Relaxed structures: CaNi3O4

In CaNi3O4, every Ca atom was replaced by Mg, Zn, Sr or Cd. Each began in the structure of CaNi3O4, and the atoms and the lattice relaxed within its symmetry.

CaNi3O4 (Pm-3n), relaxed in r2SCAN (VASP):
{"group": "Pm-3n", "cell": {"a": 5.408}, "sites": [["Ca", "2a", 0, 0, 0], ["Ni", "6c", 0, 0.5, 0.25], ["O", "8e", 0.25, 0.25, 0.25]]}

CaNi3O4 (Pm-3n), relaxed in PBEsol (VASP):
{"group": "Pm-3n", "cell": {"a": 5.382}, "sites": [["Ca", "2a", 0, 0, 0], ["Ni", "6c", 0, 0.5, 0.25], ["O", "8e", 0.25, 0.25, 0.25]]}

CaNi3O4 (Pm-3n), relaxed in OFR2 (VASP):
{"group": "Pm-3n", "cell": {"a": 5.385}, "sites": [["Ca", "2a", 0, 0, 0], ["Ni", "6c", 0, 0.5, 0.25], ["O", "8e", 0.25, 0.25, 0.25]]}

MgNi3O4 (Pm-3n), unstable to distortion according to a learned potential, relaxed in r2SCAN (VASP):
{"group": "Pm-3n", "cell": {"a": 5.281}, "sites": [["Mg", "2a", 0, 0, 0], ["Ni", "6c", 0, 0.5, 0.25], ["O", "8e", 0.25, 0.25, 0.25]]}

MgNi3O4 (Pm-3n), unstable to distortion according to a learned potential, relaxed in PBEsol (VASP):
{"group": "Pm-3n", "cell": {"a": 5.268}, "sites": [["Mg", "2a", 0, 0, 0], ["Ni", "6c", 0, 0.5, 0.25], ["O", "8e", 0.25, 0.25, 0.25]]}

MgNi3O4 (Pm-3n), unstable to distortion according to a learned potential, relaxed in OFR2 (VASP):
{"group": "Pm-3n", "cell": {"a": 5.266}, "sites": [["Mg", "2a", 0, 0, 0], ["Ni", "6c", 0, 0.5, 0.25], ["O", "8e", 0.25, 0.25, 0.25]]}

ZnNi3O4 (Pm-3n), unstable to distortion according to a learned potential, relaxed in r2SCAN (VASP):
{"group": "Pm-3n", "cell": {"a": 5.296}, "sites": [["Ni", "6c", 0, 0.5, 0.25], ["O", "8e", 0.25, 0.25, 0.25], ["Zn", "2a", 0, 0, 0]]}

ZnNi3O4 (Pm-3n), unstable to distortion according to a learned potential, relaxed in PBEsol (VASP):
{"group": "Pm-3n", "cell": {"a": 5.28}, "sites": [["Ni", "6c", 0, 0.5, 0.25], ["O", "8e", 0.25, 0.25, 0.25], ["Zn", "2a", 0, 0, 0]]}

ZnNi3O4 (Pm-3n), unstable to distortion according to a learned potential, relaxed in OFR2 (VASP):
{"group": "Pm-3n", "cell": {"a": 5.284}, "sites": [["Ni", "6c", 0, 0.5, 0.25], ["O", "8e", 0.25, 0.25, 0.25], ["Zn", "2a", 0, 0, 0]]}

SrNi3O4 (Pm-3n), relaxed in PBEsol (VASP):
{"group": "Pm-3n", "cell": {"a": 5.51}, "sites": [["Ni", "6c", 0, 0.5, 0.25], ["O", "8e", 0.25, 0.25, 0.25], ["Sr", "2a", 0, 0, 0]]}

SrNi3O4 (Pm-3n), relaxed in OFR2 (VASP):
{"group": "Pm-3n", "cell": {"a": 5.515}, "sites": [["Ni", "6c", 0, 0.5, 0.25], ["O", "8e", 0.25, 0.25, 0.25], ["Sr", "2a", 0, 0, 0]]}

CdNi3O4 (Pm-3n), relaxed in PBEsol (VASP):
{"group": "Pm-3n", "cell": {"a": 5.4}, "sites": [["Cd", "2a", 0, 0, 0], ["Ni", "6c", 0, 0.5, 0.25], ["O", "8e", 0.25, 0.25, 0.25]]}

CdNi3O4 (Pm-3n), relaxed in OFR2 (VASP):
{"group": "Pm-3n", "cell": {"a": 5.402}, "sites": [["Cd", "2a", 0, 0, 0], ["Ni", "6c", 0, 0.5, 0.25], ["O", "8e", 0.25, 0.25, 0.25]]}

SrNi3O4 (Pm-3n), held on the lattice of CaNi3O4, spin-polarized, relaxed in r2SCAN (VASP):
{"group": "Pm-3n", "cell": {"a": 5.408}, "sites": [["Ni", "6c", 0, 0.5, 0.25], ["O", "8e", 0.25, 0.25, 0.25], ["Sr", "2a", 0, 0, 0]]}

SrNi3O4 (Pm-3n), held on the lattice of CaNi3O4, spin-polarized, relaxed in PBEsol (VASP) (doubtful):
{"group": "Pm-3n", "cell": {"a": 5.381}, "sites": [["Ni", "6c", 0, 0.5, 0.25], ["O", "8e", 0.25, 0.25, 0.25], ["Sr", "2a", 0, 0, 0]]}

SrNi3O4 (Pm-3n), held on the lattice of CaNi3O4, spin-polarized, relaxed in OFR2 (VASP) (doubtful):
{"group": "Pm-3n", "cell": {"a": 5.385}, "sites": [["Ni", "6c", 0, 0.5, 0.25], ["O", "8e", 0.25, 0.25, 0.25], ["Sr", "2a", 0, 0, 0]]}
